Relaxed point defects in CdZnSi2As4 (I-4)

Each is one defect in a periodic cell, named by the atoms that it adds and removes. Nearby atoms may have rearranged, and its site needn't be the most stable one. Unless it was free, the lattice is the bulk crystal's, which may come from another functional.

Zn in place of one As atom (As23Cd6Si12Zn7, charge +3), loosely relaxed in r2SCAN:
48
Lattice="2.8762 -8.6287 -5.4847 2.8762 8.6287 -5.4847 8.6287 -2.8762 5.4847" pbc="T T T"
Zn 5.68 -2.941 -8.263
As 7.187 -1.41 -7.027
As 4.382 -4.484 -6.895
As 4.433 1.269 -6.922
Si 5.843 -0.117 -5.605
Si 5.726 -5.754 -5.431
Cd 8.58 -2.839 -5.384
As 12.82 -4.383 -4.073
As 10.304 -1.434 -4.072
As 4.534 -1.347 -4.095
As 4.46 4.351 -4.132
As 4.454 -7.152 -4.048
As 7.047 -4.407 -4.024
Zn 6.829 1.33 -3.897
Si 5.763 -8.663 -2.778
Zn 2.87 -5.751 -2.763
Zn 2.881 0.014 -2.812
Zn 8.625 -5.78 -2.702
Si 5.756 -2.892 -2.746
Si 11.541 -2.932 -2.699
Zn 8.886 -0.154 -2.604
Si 5.7 3.086 -2.588
As 1.528 -1.563 -1.472
As 7.217 -1.532 -1.456
As 4.218 1.646 -1.482
As 9.99 1.65 -1.458
As 10.014 -9.926 -1.441
As 7.252 -7.417 -1.408
As 4.224 -4.185 -1.42
As 9.977 -4.152 -1.414
As 7.284 4.265 -1.356
Cd 5.843 -5.726 -0.094
Si 8.673 -8.648 0.007
Cd 11.486 -5.736 -0.01
Si 2.864 -2.848 -0.02
Si 8.609 -2.835 -0.021
Cd 11.474 -0.05 -0.047
Cd 0.02 -0.008 -0.023
Cd 5.71 0.066 -0.03
Si 8.604 2.89 0.042
As 9.924 -7.248 1.426
As 7.311 -4.223 1.43
As 4.187 -1.492 1.38
As 9.894 -1.493 1.416
As 7.316 1.505 1.434
Si 8.649 -5.721 2.708
Zn 5.736 -2.828 2.735
Si 8.613 0.002 2.741

Zn in place of one As atom (As23Cd6Si12Zn7, charge -1), relaxed in r2SCAN:
48
Lattice="2.8762 -8.6287 -5.4847 2.8762 8.6287 -5.4847 8.6287 -2.8762 5.4847" pbc="T T T"
Zn 5.676 -2.901 -8.261
Si 8.606 -0.052 -8.208
Zn 5.719 2.861 -8.094
As 7.064 -1.359 -6.966
As 4.323 -4.473 -6.884
As 4.297 1.195 -6.905
Si 5.719 -0.072 -5.526
Si 11.542 -0.054 -5.493
Cd 2.892 2.856 -5.472
Cd 2.921 8.573 -5.456
Si 5.661 -5.768 -5.416
Cd 8.546 -2.848 -5.438
Si 5.765 5.678 -5.431
Cd 8.751 2.477 -5.099
As 12.742 -4.378 -4.063
As 10.196 -1.365 -4.078
As 4.409 -7.144 -3.968
As 6.984 -4.394 -4.023
As 4.421 -1.453 -4.031
Zn 6.705 1.326 -3.996
As 4.414 4.383 -4.022
Zn 8.804 0.377 -3.053
Si 11.442 -2.887 -2.773
Zn 8.591 -5.766 -2.748
Si 5.706 -2.937 -2.665
Zn 2.916 0.013 -2.731
Si 5.682 2.895 -2.653
Zn 8.605 5.725 -2.711
As 7.277 -1.485 -1.588
As 10.043 -9.966 -1.419
As 7.281 -7.405 -1.432
As 9.949 -4.161 -1.432
As 1.585 -1.614 -1.405
As 10.054 1.659 -1.373
As 7.195 4.206 -1.355
As 4.172 1.628 -1.343
As 4.332 -4.333 -1.202
Si 8.59 -2.803 -0.064
Cd 11.424 -5.771 0.022
Cd 5.742 -0.023 -0.037
Si 8.589 2.892 0.001
As 7.342 -4.223 1.413
As 4.166 -1.519 1.435
As 9.91 -1.509 1.428
As 7.318 1.488 1.424
As 9.899 -7.281 1.484
Si 8.618 -0.014 2.734
Si 8.663 -5.698 2.762

Zn in place of one As atom (As23Cd6Si12Zn7, charge -3), relaxed in r2SCAN:
48
Lattice="2.8762 -8.6287 -5.4847 2.8762 8.6287 -5.4847 8.6287 -2.8762 5.4847" pbc="T T T"
Zn 5.733 -2.874 -8.263
Si 8.65 -0.029 -8.224
Zn 5.748 2.887 -8.091
As 7.093 -1.311 -6.969
As 4.326 -4.442 -6.914
As 4.347 1.213 -6.927
Si 5.672 -5.756 -5.466
Cd 8.577 -2.854 -5.478
Si 5.8 0.025 -5.509
Cd 2.969 2.873 -5.453
Si 5.808 5.714 -5.461
Cd 8.591 2.633 -5.131
As 6.973 -4.359 -4.06
As 12.783 -4.385 -4.087
As 4.434 -1.379 -4.137
As 10.218 -1.374 -4.09
As 4.429 -7.129 -3.991
Zn 6.859 1.262 -3.955
As 4.481 4.433 -4.019
Zn 8.663 0.175 -2.953
Zn 8.581 -5.754 -2.784
Si 11.483 -2.876 -2.806
Zn 2.946 0.036 -2.767
Si 5.825 2.889 -2.791
Si 5.696 -2.847 -2.741
Si 11.544 2.872 -2.698
As 9.962 -4.153 -1.486
As 7.31 -1.526 -1.54
As 10.055 -9.924 -1.445
As 7.258 -7.339 -1.411
As 1.604 -1.606 -1.427
As 10.049 1.576 -1.388
As 4.211 1.711 -1.426
As 7.251 4.209 -1.395
As 4.37 -4.251 -1.29
Cd 5.756 0.044 -0.137
Si 8.654 -8.652 -0.02
Cd 11.422 -5.734 0.003
Si 8.584 -2.872 -0.037
Cd 0.059 -0.034 -0.004
Si 8.639 2.881 -0.033
As 7.412 -4.28 1.43
As 4.228 -1.479 1.403
As 9.928 -1.507 1.393
As 7.334 1.507 1.392
As 9.928 -7.288 1.464
Zn 5.788 -2.908 2.729
Si 8.644 0.005 2.689

Zn in place of one As atom (As23Cd6Si12Zn7, charge +2, atomic moments summing to 0.6 μB), loosely relaxed in r2SCAN:
48
Lattice="2.8762 -8.6287 -5.4847 2.8762 8.6287 -5.4847 8.6287 -2.8762 5.4847" pbc="T T T"
Zn 5.696 -2.967 -8.279
Zn 5.728 2.862 -8.239
As 7.162 -1.418 -7.048
As 4.365 -4.473 -6.888
As 4.398 1.251 -6.925
Si 5.848 -0.112 -5.627
Si 5.727 -5.756 -5.456
Cd 8.564 -2.841 -5.406
As 12.82 -4.393 -4.065
As 10.279 -1.426 -4.079
As 4.527 -1.344 -4.092
As 4.479 4.341 -4.113
As 4.453 -7.143 -4.049
As 7.035 -4.406 -4.032
Zn 6.785 1.339 -3.98
Si 5.752 -8.675 -2.792
Si 5.754 -2.887 -2.758
Zn 2.91 0.029 -2.787
Zn 8.61 -5.774 -2.707
Si 11.525 -2.932 -2.723
Zn 8.883 -0.127 -2.606
Si 5.768 3.036 -2.61
As 1.538 -1.568 -1.464
As 7.225 -1.535 -1.461
As 4.242 1.653 -1.453
As 10.022 -9.915 -1.427
As 7.238 -7.425 -1.414
As 4.225 -4.183 -1.424
As 9.974 -4.155 -1.414
As 9.997 1.655 -1.435
As 7.283 4.274 -1.336
Cd 5.868 -5.703 -0.097
Si 8.662 -8.646 0.006
Cd 11.486 -5.729 0.007
Si 2.869 -2.864 -0.013
Si 8.615 -2.833 -0.015
Cd 0.02 -0.013 -0.015
Cd 11.489 -0.044 -0.027
Cd 5.722 0.054 -0.024
Si 8.601 2.898 0.04
As 9.915 -7.246 1.429
As 7.32 -4.212 1.445
As 4.193 -1.502 1.386
As 9.901 -1.488 1.43
As 7.315 1.507 1.439
Si 8.651 -5.722 2.719
Si 8.616 0.011 2.744
Zn 5.743 -2.826 2.756

Zn in place of one As atom (As23Cd6Si12Zn7, charge -2, atomic moments summing to 0.4 μB), relaxed in r2SCAN:
48
Lattice="2.8762 -8.6287 -5.4847 2.8762 8.6287 -5.4847 8.6287 -2.8762 5.4847" pbc="T T T"
Zn 5.683 -2.873 -8.246
Si 8.62 -0.052 -8.208
Zn 5.728 2.862 -8.073
As 7.069 -1.336 -6.95
As 4.317 -4.467 -6.889
As 4.308 1.193 -6.902
Si 11.533 -0.05 -5.487
Si 5.744 -0.03 -5.5
Cd 2.914 2.852 -5.451
Cd 2.923 8.566 -5.458
Si 5.658 -5.771 -5.43
Cd 8.548 -2.851 -5.437
Si 5.775 5.678 -5.429
Cd 8.679 2.521 -5.109
As 12.737 -4.38 -4.062
As 4.413 -1.428 -4.071
As 10.19 -1.362 -4.071
As 4.411 -7.146 -3.97
As 6.967 -4.387 -4.027
Zn 6.753 1.311 -3.97
As 4.412 4.411 -4.003
Zn 8.72 0.33 -3.031
Zn 8.58 -5.768 -2.755
Si 11.44 -2.879 -2.774
Si 5.691 -2.898 -2.685
Zn 2.911 0.017 -2.742
Si 5.717 2.894 -2.703
Zn 8.618 5.709 -2.712
As 7.294 -1.512 -1.566
As 10.044 -9.961 -1.416
As 7.269 -7.389 -1.418
As 9.945 -4.167 -1.443
As 1.592 -1.624 -1.404
As 10.042 1.612 -1.372
As 4.181 1.653 -1.37
As 7.198 4.201 -1.355
As 4.347 -4.306 -1.226
Cd 5.746 -0.011 -0.078
Cd 11.415 -5.765 0.023
Si 8.565 -2.85 -0.041
Si 8.599 2.88 -0.008
As 7.361 -4.263 1.437
As 4.189 -1.514 1.431
As 9.9 -1.517 1.418
As 7.318 1.487 1.417
As 9.908 -7.295 1.49
Si 8.62 -0.016 2.726
Si 8.657 -5.733 2.787

Zn in place of one Si atom (As24Cd6Si11Zn7, charge -2), relaxed in r2SCAN:
48
Lattice="2.8762 -8.6287 -5.4847 2.8762 8.6287 -5.4847 8.6287 -2.8762 5.4847" pbc="T T T"
Cd 5.758 -0.008 -10.953
Zn 5.803 -2.896 -8.274
Si 8.631 -0.029 -8.225
Zn 5.726 2.878 -8.17
As 4.397 -4.474 -6.908
As 7.154 -1.338 -6.914
As 4.389 1.251 -6.862
Si 5.726 -5.827 -5.481
Cd 2.891 -2.872 -5.489
Cd 8.689 -2.91 -5.467
Si 5.828 -0.032 -5.481
Cd 8.6 2.825 -5.475
Cd 2.889 2.934 -5.497
Si 5.683 5.772 -5.492
As 7.012 -4.393 -4.071
As 4.473 -1.367 -4.061
As 7.051 1.322 -4.073
As 4.457 4.41 -4.1
As 4.429 -7.13 -3.996
As 12.819 -4.389 -4.014
As 10.256 -1.372 -4.034
Zn 8.634 -5.763 -2.785
Zn 8.608 -0.009 -2.807
Si 11.478 2.879 -2.752
Si 5.735 -2.89 -2.749
Si 11.536 -2.879 -2.734
Zn 2.875 0.037 -2.729
Zn 5.755 2.877 -2.743
Zn 8.624 5.733 -2.688
As 1.486 -1.564 -1.478
As 9.972 1.592 -1.456
As 10.028 -9.904 -1.438
As 7.273 -7.355 -1.441
As 9.997 -4.159 -1.441
As 4.233 -4.143 -1.4
As 7.242 -1.59 -1.434
As 4.194 1.58 -1.41
As 7.303 4.171 -1.401
Si 8.647 -8.632 -0.006
Si 8.617 -2.87 -0.014
Cd 5.697 0.016 -0.01
Si 8.653 2.931 -0.013
As 9.918 -7.243 1.433
As 7.328 -4.25 1.404
As 4.155 -1.523 1.433
As 9.915 -1.48 1.4
As 7.362 1.507 1.387
Si 8.642 0.023 2.726

Si in place of one Cd atom (As24Cd5Si13Zn6, charge +2), loosely relaxed in r2SCAN:
48
Lattice="2.8762 -8.6287 -5.4847 2.8762 8.6287 -5.4847 8.6287 -2.8762 5.4847" pbc="T T T"
Zn 5.811 -2.855 -8.229
Si 8.607 -0.072 -8.218
Zn 5.694 2.879 -8.227
As 4.385 -4.447 -6.942
As 7.123 -1.316 -6.855
As 4.384 1.291 -6.898
Si 5.723 -5.773 -5.55
Si 5.733 -0.004 -5.471
Cd 2.895 2.901 -5.492
Si 2.875 8.627 -5.483
Cd 8.586 -2.963 -5.43
Si 11.493 -0.029 -5.436
Si 5.74 5.778 -5.428
As 4.345 -7.217 -4.143
As 12.91 -4.288 -4.14
As 10.181 -1.392 -4.054
As 7.038 1.377 -4.074
As 6.953 -4.459 -4.011
As 4.433 -1.379 -4.049
As 4.467 4.38 -4.043
Si 11.526 -2.823 -2.759
Zn 8.588 -0.004 -2.754
Si 5.764 2.867 -2.754
Si 11.443 2.904 -2.762
Zn 8.64 -5.754 -2.749
Si 5.717 -2.875 -2.744
Zn 2.886 0.045 -2.746
Zn 8.645 5.694 -2.74
As 7.281 -7.383 -1.462
As 10.04 -4.172 -1.473
As 10.008 1.569 -1.461
As 4.181 -4.127 -1.444
As 7.244 -1.603 -1.439
As 4.272 1.583 -1.422
As 7.247 4.153 -1.415
As 10.105 -10.014 -1.346
As 1.413 -1.47 -1.347
Si 8.658 -2.871 -0.051
Si 8.678 2.877 -0.06
Cd 5.736 -5.759 -0.038
Cd 11.505 -5.754 -0.011
Cd 5.809 0.031 0.016
As 9.908 -7.223 1.434
As 7.34 -4.239 1.364
As 4.207 -1.49 1.45
As 9.948 -1.508 1.388
As 7.407 1.539 1.454
Si 8.703 -0.018 2.714

Si in place of one Cd atom (As24Cd5Si13Zn6, charge +1, atomic moments summing to 0.4 μB), relaxed in r2SCAN:
48
Lattice="2.8762 -8.6287 -5.4847 2.8762 8.6287 -5.4847 8.6287 -2.8762 5.4847" pbc="T T T"
Zn 5.818 -2.849 -8.254
Si 8.579 -0.056 -8.262
Zn 5.7 2.849 -8.268
As 4.385 -4.439 -6.958
As 7.123 -1.303 -6.87
As 4.379 1.298 -6.889
Si 5.7 -5.788 -5.557
Si 5.733 -0.007 -5.468
Si 11.427 0.063 -5.473
Cd 2.88 2.889 -5.455
Cd 8.627 2.875 -5.472
Si 5.825 5.703 -5.46
Cd 8.604 -2.941 -5.448
As 4.305 -7.256 -4.199
As 6.963 -4.453 -4.055
As 12.921 -4.268 -4.148
As 10.185 -1.365 -4.062
As 7.033 1.371 -4.052
As 4.436 -1.389 -4.046
As 4.498 4.37 -4.048
Zn 8.626 -5.747 -2.754
Si 5.732 -2.899 -2.75
Si 11.538 -2.817 -2.777
Zn 2.869 0 -2.72
Zn 8.597 -0.008 -2.737
Si 5.765 2.865 -2.735
As 7.197 -7.324 -1.484
As 4.246 -4.213 -1.457
As 10.034 -4.157 -1.481
As 7.24 -1.613 -1.428
As 4.261 1.571 -1.423
As 10.017 1.576 -1.442
As 7.27 4.166 -1.424
As 10.033 -9.894 -1.291
As 1.51 -1.572 -1.29
Cd 11.499 -5.754 -0.019
Si 8.65 -2.882 -0.028
Cd 5.792 0.019 0.023
Si 8.684 2.893 -0.044
As 9.891 -7.216 1.432
As 7.357 -4.238 1.422
As 9.921 -1.513 1.432
As 7.396 1.546 1.444
As 4.211 -1.512 1.454
Si 8.65 -0.003 2.742
Si 8.621 -5.721 2.766
Zn 5.811 -2.869 2.786
Si 8.608 -2.907 5.347

Si in place of one Zn atom (As24Cd6Si13Zn5, charge +2), relaxed in r2SCAN:
48
Lattice="2.8762 -8.6287 -5.4847 2.8762 8.6287 -5.4847 8.6287 -2.8762 5.4847" pbc="T T T"
Zn 5.755 -2.856 -8.225
Si 8.639 -0.009 -8.171
Si 5.757 2.872 -8.225
As 4.373 -4.458 -6.944
As 7.131 -1.288 -6.891
As 4.395 1.345 -6.905
Si 5.736 -5.702 -5.506
Cd 8.641 -2.893 -5.479
Cd 2.924 -2.849 -5.527
Si 11.527 -0.071 -5.51
Si 5.804 0.02 -5.472
Si 5.691 5.738 -5.465
Cd 8.645 2.819 -5.448
As 4.419 -7.112 -4.056
As 7.039 -4.387 -4.056
As 12.801 -4.386 -4.064
As 10.205 -1.362 -4.057
As 4.451 -1.34 -4.076
As 7.028 1.389 -4.011
As 4.446 4.373 -4.023
Zn 8.671 -5.74 -2.755
Si 5.745 -2.876 -2.811
Si 11.515 -2.866 -2.809
Zn 2.871 0.019 -2.747
Zn 8.594 -0.019 -2.723
Si 5.728 2.878 -2.707
Si 11.506 2.861 -2.706
As 10.018 -9.939 -1.476
As 7.3 -7.334 -1.417
As 4.231 -4.21 -1.424
As 10.038 -4.132 -1.437
As 1.513 -1.591 -1.431
As 7.207 -1.629 -1.415
As 4.22 1.578 -1.399
As 9.988 1.576 -1.431
As 7.257 4.163 -1.431
Si 8.631 -2.888 -0.021
Cd 5.752 0.004 0.011
Cd 11.475 0.042 0.041
Si 8.625 2.875 -0.012
Cd 11.469 5.729 -0.029
As 9.985 -7.281 1.414
As 7.371 -4.288 1.406
As 4.141 -1.492 1.415
As 9.914 -1.518 1.413
As 7.346 1.502 1.413
Zn 5.747 -2.9 2.714
Si 8.636 -0.001 2.706

As in place of one Si atom (As49Cd12Si23Zn12, charge +1), relaxed in r2SCAN:
96
Lattice="-8.6287 -8.6287 -5.4847 8.6287 -8.6287 -5.4847 5.7525 -5.7525 10.9695" pbc="T T T"
As 1.6 -15.758 -9.57
Zn 0.053 -14.346 -8.27
As 1.416 -18.603 -6.98
As -4.378 -12.789 -6.91
As 1.385 -12.78 -6.91
As 0.004 -17.258 -5.487
Cd 2.891 -14.365 -5.504
Si 0.004 -11.501 -5.484
Si 5.749 -11.511 -5.497
Cd 2.875 -8.642 -5.485
As 4.481 -18.633 -4.062
As -1.286 -12.877 -4.063
As 4.469 -12.873 -4.056
As -4.467 -10.137 -4.061
As 1.281 -10.131 -4.053
As 7.03 -10.129 -4.078
As -1.285 -7.127 -4.058
As 4.461 -7.12 -4.057
As 1.34 -15.85 -3.99
Zn 8.578 -11.538 -2.776
Si -5.729 -8.605 -2.768
Si 5.73 -8.65 -2.766
Zn 2.912 -17.303 -2.704
Si -0.023 -14.356 -2.715
Si 5.749 -14.384 -2.748
Zn -2.876 -11.501 -2.737
Zn 2.876 -11.5 -2.741
Si 0 -8.625 -2.74
Zn -2.876 -5.75 -2.747
Zn 2.866 -5.746 -2.738
As 7.224 -7.286 -1.499
As 4.255 -21.418 -1.431
As -1.496 -15.66 -1.403
As 4.254 -15.664 -1.424
As 1.51 -13.095 -1.426
As 7.249 -13.11 -1.425
As -1.497 -9.913 -1.428
As 4.255 -9.915 -1.418
As -4.248 -7.343 -1.426
As 1.504 -7.344 -1.429
As -1.498 -4.165 -1.428
Cd 5.756 -17.263 0.001
Si 2.876 -14.386 0.006
Si 8.628 -14.39 0
Cd -5.73 -11.521 0.022
Cd -0.001 -11.501 0.003
Cd 5.741 -11.53 -0.016
Si -2.869 -8.627 -0.003
Si 2.871 -8.628 0
Cd 0.001 -5.756 -0.002
Cd 5.735 -5.744 0.018
Si 2.872 -2.872 -0.005
As 4.155 -18.76 1.429
As 1.595 -15.755 1.432
As 7.342 -15.755 1.428
As -1.59 -13.005 1.426
As 4.157 -13.011 1.43
As 9.911 -13.009 1.422
As 1.594 -10.002 1.427
As -1.593 -7.253 1.424
As 4.148 -7.25 1.426
As 1.594 -4.247 1.425
As 7.288 -10.033 1.493
Si 8.637 -17.252 2.738
Zn -0.002 -14.38 2.745
Zn 5.747 -14.385 2.745
Zn 11.507 -14.381 2.744
Si -2.868 -11.506 2.745
Si 2.876 -11.504 2.741
Zn -0.004 -8.627 2.742
Si 2.877 -17.256 2.75
Si 8.652 -11.526 2.769
Zn 5.718 -8.58 2.787
Si 2.871 -5.746 2.751
As 4.379 -15.977 4.06
As 10.132 -15.972 4.052
As 1.381 -12.79 4.055
As 7.124 -12.792 4.061
As -1.375 -10.217 4.054
As 4.381 -10.229 4.056
As 10.13 -10.226 4.078
As 1.377 -7.039 4.058
As 4.384 -4.469 4.055
Cd 2.881 -14.38 5.481
Si 0.009 -11.496 5.471
Si 5.754 -11.505 5.491
Si 11.515 -11.515 5.489
Cd 2.879 -8.63 5.482
Cd 8.629 -8.631 5.503
Si 5.748 -5.746 5.497
As 1.285 -10.131 6.907
As 7.03 -10.129 6.913
As 4.464 -7.127 6.91
Si 5.748 -8.626 8.229
As 7.255 -7.347 9.535
Cd 5.756 -5.758 10.952
